Relaxed point defects in HgCdO2 (P4122)

Each is one defect in a periodic cell, named by the atoms that it adds and removes. Nearby atoms may have rearranged, and its site needn't be the most stable one. Unless it was free, the lattice is the bulk crystal's, which may come from another functional.

O in place of one Cd atom (Cd31Hg32O65, charge +1, atomic moments summing to 0.9 μB), loosely relaxed in r2SCAN:
128
Lattice="7.1818 7.1818 0 -7.1818 7.1818 0 0 0 22.3564" pbc="T T T"
Hg -3.555 4.082 0.015
Hg 0.045 7.694 0.006
Hg 3.626 7.707 0.005
O -2.247 7.636 1.529
O -5.845 7.715 1.527
O -2.245 11.3 1.532
O 1.347 11.269 1.541
O -2.239 4.031 1.569
O 1.3 4.095 1.565
O 1.359 7.661 1.561
O 4.943 7.672 1.557
Cd -5.825 5.902 2.745
Cd -2.379 9.46 2.717
Cd 1.158 2.293 2.799
Cd -2.219 5.844 2.781
Cd 1.333 5.874 2.824
Cd 4.924 5.879 2.814
Cd 4.853 9.43 2.836
Cd 1.245 9.469 2.782
O -4.05 5.839 4.034
O -0.59 9.335 3.99
O -4.179 9.53 3.963
O -0.431 13.058 4.032
O -0.468 5.739 4.108
O 3.128 5.854 4.111
O 3.03 9.421 4.075
O -0.575 2.123 4.189
Hg 3.027 3.631 5.55
Hg -4 7.289 5.452
Hg -0.648 10.656 5.52
Hg 3.066 10.822 5.541
Hg -0.544 3.537 5.632
Hg -0.506 7.121 5.607
Hg 3.121 7.22 5.624
Hg 6.809 7.007 5.713
O -3.937 8.756 6.822
O -4.1 5.001 7.06
O 3.018 4.984 7.083
O -0.532 8.488 7.112
O 3.106 8.574 7.148
O -0.644 11.997 7.053
O -0.508 4.85 7.165
O -0.474 0.84 7.559
Cd 1.24 11.935 8.152
Cd -2.402 8.549 8.325
O 0.724 0.773 8.383
Cd 1.291 4.796 8.427
Cd -2.328 4.929 8.371
Cd 4.786 4.855 8.377
Cd 1.249 8.464 8.375
Cd 4.718 8.501 8.604
O -6.404 6.744 9.192
O -2.392 6.745 9.574
O 1.256 6.678 9.62
O 1.372 10.319 9.585
O -2.211 3.163 9.673
O 4.757 6.611 9.687
O -2.201 10.269 9.653
O 1.583 3.284 9.922
Hg -0.225 14.01 11.043
Hg -3.68 6.693 11.129
Hg -0.097 6.684 11.139
Hg 0.051 10.311 11.14
Hg 3.429 6.586 11.23
Hg -3.538 10.246 11.205
Hg 3.647 10.303 11.225
Hg 0.129 3.187 11.303
O -5.07 6.641 12.593
O -1.464 6.694 12.649
O -1.322 3.109 12.723
O 5.853 6.734 12.735
O 2.269 10.249 12.708
O -1.287 10.293 12.671
O 2.377 3.034 12.805
O 2.122 6.627 12.771
Cd -1.298 8.493 13.936
Cd 2.27 12.073 13.942
Cd -1.272 1.345 14.018
Cd 2.302 4.84 14.04
Cd -1.314 4.938 13.97
Cd -4.879 8.381 13.971
Cd 2.293 8.462 13.985
Cd -1.28 12.088 13.953
O 0.538 1.331 15.244
O -3.12 4.948 15.201
O 0.475 4.931 15.234
O 4.137 4.941 15.236
O -3.073 8.49 15.207
O 0.484 8.532 15.21
O 4.095 8.526 15.228
O 0.507 12.125 15.221
Hg -3.081 3.624 16.748
Hg 0.507 3.613 16.78
Hg -6.633 7.194 16.788
Hg -3.037 7.192 16.767
Hg 0.522 7.213 16.757
Hg 4.126 7.204 16.772
Hg -3.026 10.788 16.77
Hg 0.538 10.796 16.76
O 0.544 2.286 18.313
O -3.032 5.868 18.304
O 0.553 5.888 18.295
O 4.139 5.873 18.304
O -3.034 9.459 18.303
O 0.555 9.468 18.297
O 4.134 9.481 18.287
O 0.554 13.041 18.315
Cd -1.267 2.341 19.555
Cd -4.832 5.903 19.562
Cd -1.244 5.93 19.558
Cd 2.336 5.931 19.558
Cd -4.839 9.518 19.558
Cd -1.243 9.509 19.561
Cd 2.341 9.513 19.558
Cd -1.254 13.101 19.56
O -1.311 4.143 20.817
O 2.279 4.141 20.818
O -4.89 7.718 20.805
O -1.282 7.726 20.827
O 2.299 7.729 20.826
O 5.868 7.729 20.809
O -1.305 11.312 20.819
O 2.303 11.305 20.833
Hg 0.023 0.54 22.333
Hg 3.611 4.147 22.347
Hg -3.558 7.673 22.332
Hg 0.028 11.3 22.348
Hg 0.013 4.136 22.352

Hg in place of one O atom (Cd32Hg33O63, charge +2), relaxed in r2SCAN:
128
Lattice="7.1818 7.1818 0 -7.1818 7.1818 0 0 0 22.3564" pbc="T T T"
Hg 0.237 0.605 0.108
O 1.476 7.65 1.435
O -2.243 4.092 1.518
O 1.344 4.213 1.477
O 5.099 7.726 1.485
O -2.239 11.362 1.515
O 1.366 11.179 1.552
O -2.638 7.728 1.657
Hg -5.09 7.522 1.995
Cd 4.652 5.98 2.732
Cd -2.351 5.837 2.78
Cd 1.176 5.981 2.791
Cd 1.316 9.312 2.787
Cd 4.842 9.475 2.766
Cd -2.305 9.602 2.794
Cd 1.09 2.803 3.039
Cd 0.852 12.345 3.235
O -4.384 6.157 3.737
O -0.607 5.794 4.044
O -4.178 9.497 3.986
O -0.498 9.46 4.009
O -0.628 2.225 4.145
O 2.934 5.838 4.068
O 3.076 9.425 4.057
O -0.883 12.988 4.189
Hg -4.265 7.223 5.51
Hg 3.053 3.581 5.611
Hg -0.599 7.112 5.605
Hg 2.986 7.154 5.627
Hg 3.055 10.717 5.624
Hg -0.631 3.539 5.718
Hg 6.481 7.131 5.72
Hg -0.525 10.66 5.672
O -4.138 4.972 7.041
O 3.06 4.911 7.135
O -4.165 8.466 7.098
O -0.574 8.483 7.094
O 3.023 8.552 7.102
O -0.577 1.34 7.176
O -0.566 4.948 7.162
O -0.519 12.035 7.159
Cd 1.25 1.255 8.422
Cd -2.378 4.912 8.413
Cd 1.262 4.856 8.413
Cd 4.859 4.861 8.423
Cd 1.226 8.446 8.392
Cd -2.365 8.458 8.384
Cd 4.793 8.48 8.442
Cd 1.296 12.035 8.409
O -2.304 3.108 9.629
O 1.321 3.052 9.635
O -5.846 6.634 9.642
O -2.282 6.685 9.646
O 1.321 6.656 9.628
O 4.908 6.662 9.634
O -2.274 10.229 9.632
O 1.33 10.229 9.628
Hg 0.002 3.049 11.184
Hg 0.004 6.649 11.18
Hg 3.594 6.647 11.188
Hg -3.589 6.667 11.206
Hg -3.587 10.229 11.188
Hg 0.007 10.234 11.177
Hg 3.583 10.262 11.198
Hg 0.01 13.813 11.187
O -1.335 3.055 12.706
O 2.257 3.066 12.712
O 5.851 6.646 12.708
O -4.927 6.657 12.727
O -1.329 6.655 12.707
O 2.258 6.657 12.711
O -1.327 10.243 12.704
O 2.256 10.246 12.727
Cd -4.856 4.866 13.979
Cd -1.275 4.862 13.954
Cd 2.323 4.867 13.965
Cd 5.909 8.448 13.962
Cd -4.864 8.463 13.974
Cd -1.261 8.455 13.963
Cd 2.335 8.452 13.974
Cd -1.267 12.04 13.965
O 0.524 1.331 15.225
O -3.051 4.92 15.233
O 0.525 4.933 15.213
O 4.124 4.942 15.224
O -3.053 8.529 15.219
O 0.538 8.515 15.222
O 4.132 8.512 15.239
O 0.531 12.101 15.227
Hg 0.514 3.579 16.718
Hg -6.659 7.159 16.736
Hg -3.045 7.187 16.736
Hg 0.571 7.173 16.739
Hg -3.038 10.782 16.739
Hg 0.557 10.755 16.741
Hg -3.029 3.577 16.752
Hg 4.172 7.179 16.769
O 0.504 2.261 18.266
O -3.043 5.873 18.291
O 0.592 5.861 18.296
O 4.201 5.874 18.333
O 0.565 9.431 18.294
O 4.154 9.449 18.311
O -3.04 9.46 18.288
O 0.508 13.01 18.278
Cd 2.303 2.369 19.46
Cd -4.871 5.874 19.475
Cd -1.232 5.903 19.466
Cd 2.381 5.915 19.524
Cd 2.349 9.519 19.527
Cd -1.244 9.581 19.487
Cd -1.25 2.314 19.56
Cd 5.965 5.985 19.607
O -4.873 7.722 20.696
O 2.269 4.123 20.806
O -1.343 4.156 20.791
O -1.239 7.741 20.787
O 2.356 7.725 20.815
O -1.3 11.325 20.827
O 2.253 11.313 20.824
O 6.029 7.766 20.915
Hg -3.305 7.746 22.014
Hg 0.2 7.711 22.217
Hg -3.562 4.119 22.317
Hg 3.631 4.142 22.306
Hg 0.018 4.174 22.283
Hg 3.789 7.742 22.262
Hg 0.037 11.266 22.346

Cd in place of one O atom (Cd33Hg32O63, charge +2), loosely relaxed in r2SCAN:
128
Lattice="7.1818 7.1818 0 -7.1818 7.1818 0 0 0 22.3564" pbc="T T T"
Hg 0.28 0.687 0.41
O 1.366 4.371 1.406
O 1.488 7.742 1.408
O -2.219 4.051 1.546
O 5.055 7.72 1.52
O 1.398 11.219 1.535
O -2.203 11.376 1.49
O -2.711 7.733 1.718
Cd -4.941 7.751 2.286
Cd 4.635 5.963 2.736
Cd 0.778 2.954 2.838
Cd -2.368 5.802 2.792
Cd 1.202 6.095 2.781
Cd 1.236 9.376 2.779
Cd 4.705 9.444 2.796
Cd -2.35 9.66 2.798
Cd 0.831 12.429 3.156
O -4.39 9.5 3.749
O -4.398 6.132 3.772
O -0.588 5.804 4.015
O -0.571 9.458 4.016
O -0.711 2.234 4.142
O 2.925 5.788 4.078
O 2.966 9.374 4.103
O -0.884 12.999 4.182
Hg 2.892 3.474 5.478
Hg -4.258 7.141 5.574
Hg -0.594 7.102 5.596
Hg -0.681 3.535 5.722
Hg 2.993 7.084 5.654
Hg 6.486 7.135 5.718
Hg -0.565 10.668 5.669
Hg 2.992 10.67 5.664
O 2.994 4.757 7.051
O -4.169 4.948 7.06
O -4.153 8.455 7.098
O -0.573 8.468 7.091
O 3.033 8.485 7.122
O -0.568 1.342 7.175
O -0.602 4.945 7.162
O -0.551 12.036 7.157
Cd 1.24 4.829 8.391
Cd 4.782 4.8 8.361
Cd -2.402 4.877 8.432
Cd -5.925 8.437 8.426
Cd -2.353 8.431 8.396
Cd 1.224 8.421 8.397
Cd 1.25 12.026 8.427
Cd 4.809 8.434 8.457
O 1.319 3.046 9.64
O -2.306 3.068 9.633
O -5.848 6.633 9.641
O 1.319 6.619 9.615
O 4.881 6.583 9.598
O -2.284 10.211 9.628
O 1.322 10.208 9.622
O -2.288 6.657 9.652
Hg 0 3.041 11.19
Hg 0.009 6.623 11.177
Hg 3.589 6.605 11.173
Hg -3.589 6.65 11.217
Hg -3.591 10.224 11.19
Hg 0.002 10.224 11.175
Hg 3.581 10.235 11.204
Hg 0.006 13.816 11.186
O -1.339 3.048 12.708
O 2.253 3.07 12.713
O -4.933 6.644 12.732
O -1.321 6.646 12.705
O 2.263 6.65 12.705
O 5.843 6.652 12.698
O -1.331 10.246 12.7
O 2.248 10.233 12.726
Cd -1.27 4.854 13.96
Cd 2.323 4.868 13.976
Cd 2.35 8.439 13.979
Cd 5.91 8.442 13.972
Cd -4.872 8.461 13.97
Cd -1.25 8.453 13.955
Cd -1.263 12.044 13.96
Cd 2.328 12.031 13.988
O 0.526 1.329 15.231
O -3.047 4.891 15.231
O 0.525 4.929 15.222
O 4.13 4.965 15.222
O -3.051 8.543 15.197
O 0.546 8.52 15.215
O 0.529 12.106 15.227
O 4.137 8.5 15.25
Hg 0.516 3.584 16.738
Hg -3.033 7.182 16.696
Hg 0.599 7.184 16.737
Hg -3.012 10.796 16.727
Hg -2.985 3.566 16.772
Hg -6.638 7.168 16.753
Hg 4.225 7.187 16.798
Hg 0.566 10.769 16.75
O -3.001 5.84 18.225
O 0.518 2.266 18.285
O 0.629 5.879 18.298
O 0.585 9.448 18.302
O 4.229 9.443 18.34
O -2.999 9.459 18.257
O 0.543 13.028 18.3
O 4.307 5.904 18.377
Cd -1.218 5.985 19.438
Cd -4.837 9.512 19.438
Cd -4.806 5.817 19.453
Cd 2.442 5.887 19.493
Cd 2.391 9.487 19.504
Cd -1.23 9.624 19.495
Cd -1.197 2.305 19.641
Cd 6.052 6.105 19.691
O -4.753 7.676 20.622
O 2.305 4.095 20.778
O -1.344 4.225 20.752
O 2.382 7.693 20.793
O -1.257 7.783 20.791
O 2.303 11.273 20.821
O -1.27 11.379 20.817
O 6.161 7.824 21.072
Hg -3.377 7.712 22.094
Hg 0.056 4.31 22.197
Hg 3.81 7.722 22.243
Hg 0.205 7.765 22.19
Hg -3.514 4.085 22.316
Hg 3.672 4.135 22.272
Hg 0.08 11.306 22.318
